Relaxed structures from a DFT study of these cases:
- solid Al2(tBu)4(N2H4)(N2H2); molecular crystal, 2 formula units per primitive cell
- gaseous Al2(tBu)4(N2H4)(N2H2); 2 formula units per primitive cell

They can include metastable forms, forms that only their symmetry keeps from distorting, and reference structures, such as a clean host or a free molecule. Many lattices were held, and may come from another functional.

The crystal (AlC8H21N2), relaxed in rev-vdW-DF2 with the lattice free:
{"group": "C2/c", "cell": {"a": 17.247, "b": 5.751, "c": 22.32, "beta": 108.87}, "sites": [["Al", "8f", 0.0059, 0.2528, 0.1676], ["C", "8f", 0.083, 0.0636, 0.4554], ["C", "8f", 0.0912, 0.483, 0.5961], ["C", "8f", 0.1, 0.2105, 0.4034], ["C", "8f", 0.11, 0.3485, 0.1524], ["C", "8f", 0.1397, 0.44, 0.4331], ["C", "8f", 0.1546, 0.1348, 0.138], ["C", "8f", 0.1621, 0.0798, 0.3796], ["C", "8f", 0.1679, 0.4705, 0.2111], ["H", "8f", 0.0094, 0.2999, 0.7989], ["H", "8f", 0.0435, 0.1559, 0.4778], ["H", "8f", 0.0528, 0.103, 0.937], ["H", "8f", 0.053, 0.4348, 0.0516], ["H", "8f", 0.0587, 0.3256, 0.6035], ["H", "8f", 0.0829, 0.4751, 0.7894], ["H", "8f", 0.0834, 0.023, 0.7538], ["H", "8f", 0.0994, 0.4572, 0.9525], ["H", "8f", 0.1175, 0.0433, 0.0949], ["H", "8f", 0.138, 0.0885, 0.8574], ["H", "8f", 0.141, 0.0202, 0.4934], ["H", "8f", 0.1427, 0.3624, 0.7213], ["H", "8f", 0.1483, 0.4228, 0.5882], ["H", "8f", 0.1572, 0.4483, 0.8991], ["H", "8f", 0.1708, 0.0072, 0.1772], ["H", "8f", 0.1812, 0.1824, 0.3449], ["H", "8f", 0.1833, 0.3604, 0.2541], ["H", "8f", 0.1971, 0.407, 0.4727], ["H", "8f", 0.2127, 0.187, 0.1303], ["H", "8f", 0.2188, 0.0398, 0.4193], ["H", "8f", 0.2271, 0.4857, 0.7041], ["N", "8f", 0.0214, 0.4698, 0.7844], ["N", "8f", 0.0238, 0.0115, 0.2274]]}

A free molecule (2 Al, 16 C, 42 H and 4 N atoms), relaxed in rev-vdW-DF2:
64
pbc="F F F"
H 1.002 -1.856 1.397
H 2.058 -1.212 -0.838
H -2.71 -3.985 -1.312
H -1.847 -4.346 -2.825
H -0.989 -4.444 -1.269
H -0.151 -2.824 -3.77
H 0.79 -2.867 -2.255
H 0.321 -1.308 -2.964
H -2.159 -0.617 -3.022
H -3.405 -1.662 -2.282
H -2.578 -2.161 -3.775
H -4.721 -2 1.445
H -4.091 -2.681 -0.073
H -4.224 -0.92 0.124
H -3.223 -0.876 3.107
H -2.79 0.291 1.853
H -1.506 -0.589 2.751
H -1.289 -3.16 2.461
H -2.334 -4.014 1.299
H -3.034 -3.312 2.777
H 0.105 2.676 2.647
H 1.29 3.782 1.895
H 1.497 3.245 3.578
H 4.162 1.263 1.849
H 3.803 2.385 3.183
H 3.736 2.956 1.499
H 2.401 -0.332 2.839
H 2.105 0.866 4.127
H 0.748 0.235 3.16
H 2.316 4.412 -1.885
H 2.702 4.074 -0.181
H 1.007 4.145 -0.712
H 1.48 2.624 -3.426
H 0.099 2.407 -2.345
H 1.102 0.994 -2.825
H 3.574 0.869 -2.043
H 4.226 2.118 -0.953
H 3.813 2.531 -2.635
H -0.656 0.544 -1.525
H -2.157 0.775 -0.827
H -0.796 0.912 1.259
H -0.87 2.26 0.273
N 0.567 -1.429 0.58
N 1.499 -0.642 -0.203
C -1.744 -3.865 -1.83
C -0.025 -2.339 -2.779
C -2.427 -1.667 -2.793
C -3.962 -1.858 0.648
C -2.502 -0.688 2.284
C -2.282 -3.146 1.977
C 1.184 2.913 2.566
C 3.506 2.098 2.152
C 1.803 0.557 3.104
C 2.019 3.806 -1.003
C 1.134 2.059 -2.534
C 3.492 1.932 -1.756
C -1.338 -2.388 -1.981
C -2.547 -1.819 1.242
C 2.018 1.705 2.106
C 2.06 2.307 -1.331
N -1.197 0.452 -0.654
N -0.539 1.288 0.336
Al -1.094 -1.6 -0.142
Al 1.569 1.124 0.229

A free molecule (2 Al, 16 C, 42 H and 4 N atoms), relaxed in rev-vdW-DF2:
64
pbc="F F F"
H 1.057 -1.853 1.355
H 2.069 -1.152 -0.884
H -2.196 -0.621 -3.006
H -2.579 -2.165 -3.778
H -3.398 -1.715 -2.266
H -1.766 -4.342 -2.874
H -2.619 -4.032 -1.343
H -0.885 -4.437 -1.331
H 0.83 -2.793 -2.317
H 0.306 -1.236 -2.992
H -0.133 -2.752 -3.817
H -4.024 -2.793 -0.069
H -4.21 -1.038 0.144
H -4.661 -2.144 1.46
H -3.187 -0.987 3.116
H -2.795 0.203 1.869
H -1.48 -0.648 2.753
H -2.925 -3.415 2.764
H -1.188 -3.205 2.437
H -2.213 -4.082 1.275
H 2.423 -0.334 2.807
H 0.766 0.206 3.154
H 2.124 0.839 4.117
H 1.25 3.78 1.942
H 1.483 3.219 3.613
H 0.088 2.647 2.688
H 3.703 2.99 1.507
H 3.795 2.391 3.179
H 4.152 1.297 1.822
H 2.216 4.495 -1.828
H 2.637 4.126 -0.139
H 0.932 4.188 -0.638
H 1.369 2.734 -3.389
H 0.012 2.472 -2.288
H 1.025 1.085 -2.822
H 3.51 0.973 -2.087
H 4.168 2.202 -0.981
H 3.72 2.65 -2.644
H -0.69 0.556 -1.508
H -2.186 0.744 -0.787
H -0.802 0.878 1.283
H -0.916 2.239 0.32
N 0.602 -1.423 0.55
N 1.507 -0.604 -0.233
C -2.429 -1.682 -2.79
C -1.665 -3.873 -1.872
C -0.007 -2.281 -2.82
C -3.914 -1.972 0.657
C -2.476 -0.771 2.29
C -2.183 -3.218 1.961
C 1.816 0.542 3.092
C 1.163 2.898 2.599
C 3.49 2.119 2.147
C 1.942 3.867 -0.954
C 1.048 2.144 -2.505
C 3.422 2.028 -1.774
C -1.307 -2.382 -2.005
C -2.495 -1.894 1.239
C 2.007 1.709 2.111
C 1.994 2.376 -1.315
N -1.217 0.439 -0.631
N -0.564 1.274 0.363
Al -1.063 -1.62 -0.156
Al 1.546 1.155 0.229
